Relaxed crystal structures

ThFe2P2 (I4/mmm), relaxed in r2SCAN:
{"group": "I4/mmm", "cell": {"a": 3.814, "c": 10.535}, "sites": [["Th", "2a", 0, 0, 0], ["Fe", "4d", 0, 0.5, 0.25], ["P", "4e", 0, 0, 0.3536]]}

ZrFe2P2 (I4/mmm), no spin, relaxed in r2SCAN:
{"group": "I4/mmm", "cell": {"a": 3.705, "c": 9.174}, "sites": [["Zr", "2a", 0, 0, 0], ["Fe", "4d", 0, 0.5, 0.25], ["P", "4e", 0, 0, 0.3736]]}

HfFe2P2 (I4/mmm), relaxed in r2SCAN:
{"group": "I4/mmm", "cell": {"a": 3.699, "c": 9.061}, "sites": [["Hf", "2a", 0, 0, 0], ["Fe", "4d", 0, 0.5, 0.25], ["P", "4e", 0, 0, 0.3749]]}

Hf2FeP2 (P63/mmc), relaxed in r2SCAN:
{"group": "P6_3/mmc", "cell": {"a": 3.881, "c": 11.942}, "sites": [["Hf", "4f", "1/3", "2/3", 0.1149], ["Fe", "2b", 0, 0, 0.25], ["P", "2a", 0, 0, 0], ["P", "2d", "1/3", "2/3", 0.75]]}

CeFe2P2 (I4/mmm), relaxed in r2SCAN:
{"group": "I4/mmm", "cell": {"a": 3.803, "c": 10.299}, "sites": [["Ce", "2a", 0, 0, 0], ["Fe", "4d", 0, 0.5, 0.25], ["P", "4e", 0, 0, 0.3555]]}

NbFe2P2 (I4/mmm), relaxed in r2SCAN:
{"group": "I4/mmm", "cell": {"a": 3.623, "c": 9.154}, "sites": [["Nb", "2a", 0, 0, 0], ["Fe", "4d", 0, 0.5, 0.25], ["P", "4e", 0, 0, 0.377]]}

ScFe2P2 (I4/mmm), relaxed in r2SCAN:
{"group": "I4/mmm", "cell": {"a": 3.73, "c": 9.069}, "sites": [["Sc", "2a", 0, 0, 0], ["Fe", "4d", 0, 0.5, 0.25], ["P", "4e", 0, 0, 0.3723]]}

TiFe2P2 (I4/mmm), relaxed in r2SCAN:
{"group": "I4/mmm", "cell": {"a": 3.644, "c": 8.975}, "sites": [["Ti", "2a", 0, 0, 0], ["Fe", "4d", 0, 0.5, 0.25], ["P", "4e", 0, 0, 0.3772]]}
